Relaxed crystal structures

Hg4CdS5 (P3m1), relaxed in HSE06+D3:
{"group": "P3m1", "cell": {"a": 4.128, "c": 33.7}, "sites": [["Hg", "1a", 0, 0, 0], ["Hg", "1a", 0, 0, 0.199], ["Hg", "1a", 0, 0, 0.3982], ["Hg", "1a", 0, 0, 0.5989], ["Hg", "1a", 0, 0, 0.7995], ["Hg", "1b", "1/3", "2/3", 0.4987], ["Hg", "1b", "1/3", "2/3", 0.6992], ["Hg", "1b", "1/3", "2/3", 0.8998], ["Cd", "1b", "1/3", "2/3", 0.1], ["Cd", "1b", "1/3", "2/3", 0.2992], ["S", "1a", 0, 0, 0.1239], ["S", "1a", 0, 0, 0.3231], ["S", "1a", 0, 0, 0.5237], ["S", "1a", 0, 0, 0.7242], ["S", "1a", 0, 0, 0.9248], ["S", "1b", "1/3", "2/3", 0.0251], ["S", "1b", "1/3", "2/3", 0.2243], ["S", "1b", "1/3", "2/3", 0.4234], ["S", "1b", "1/3", "2/3", 0.624], ["S", "1b", "1/3", "2/3", 0.8245]]}

CdBeS2 (Pna21), relaxed in HSE06+D3:
{"group": "Pna2_1", "cell": {"a": 6.339, "b": 7.568, "c": 6.114}, "sites": [["Cd", "4a", 0.0896, 0.1219, 0], ["Be", "4a", 0.0705, 0.6258, 0.001], ["S", "4a", 0.0484, 0.5957, 0.6603], ["S", "4a", 0.1113, 0.1548, 0.5922]]}

CdBeS2 (I-42d), relaxed in HSE06+D3:
{"group": "I-42d", "cell": {"a": 5.402, "c": 10.017}, "sites": [["Cd", "4a", 0, 0, 0], ["Be", "4b", 0, 0, 0.5], ["S", "8d", 0.3149, 0.25, 0.125]]}

CdZn4S5 (P3m1), relaxed in HSE06+D3:
{"group": "P3m1", "cell": {"a": 3.836, "c": 31.736}, "sites": [["Cd", "1a", 0, 0, 0], ["Cd", "1a", 0, 0, 0.2089], ["Zn", "1a", 0, 0, 0.4085], ["Zn", "1a", 0, 0, 0.6026], ["Zn", "1a", 0, 0, 0.7967], ["Zn", "1b", "1/3", "2/3", 0.1023], ["Zn", "1b", "1/3", "2/3", 0.3115], ["Zn", "1b", "1/3", "2/3", 0.5056], ["Zn", "1b", "1/3", "2/3", 0.6996], ["Zn", "1b", "1/3", "2/3", 0.8934], ["S", "1a", 0, 0, 0.0787], ["S", "1a", 0, 0, 0.2875], ["S", "1a", 0, 0, 0.4817], ["S", "1a", 0, 0, 0.6758], ["S", "1a", 0, 0, 0.8699], ["S", "1b", "1/3", "2/3", 0.1752], ["S", "1b", "1/3", "2/3", 0.3847], ["S", "1b", "1/3", "2/3", 0.5787], ["S", "1b", "1/3", "2/3", 0.7728], ["S", "1b", "1/3", "2/3", 0.9663]]}

CdZn4S5 (I-4), relaxed in HSE06+D3:
{"group": "I-4", "cell": {"a": 8.601, "c": 5.453}, "sites": [["Cd", "2a", 0, 0, 0], ["Zn", "8g", 0.196, 0.4009, 0.0005], ["S", "8g", 0.107, 0.2102, 0.2676], ["S", "2d", 0, 0.5, 0.75]]}

MgCd3S4 (P-43m), relaxed in HSE06+D3:
{"group": "P-43m", "cell": {"a": 5.752}, "sites": [["Mg", "1a", 0, 0, 0], ["Cd", "3c", 0, 0.5, 0.5], ["S", "4e", 0.2432, 0.2432, 0.2432]]}

MgCd3S4 (Pmn21), relaxed in HSE06+D3:
{"group": "Pmn2_1", "cell": {"a": 8.145, "b": 7.053, "c": 6.627}, "sites": [["Cd", "4b", 0.2495, 0.1675, 0], ["Cd", "2a", 0, 0.3357, 0.4991], ["Mg", "2a", 0, 0.6677, -0.0013], ["S", "2a", 0, 0.3441, 0.8795], ["S", "2a", 0, 0.669, 0.3636], ["S", "4b", 0.2435, 0.8293, 0.8802]]}
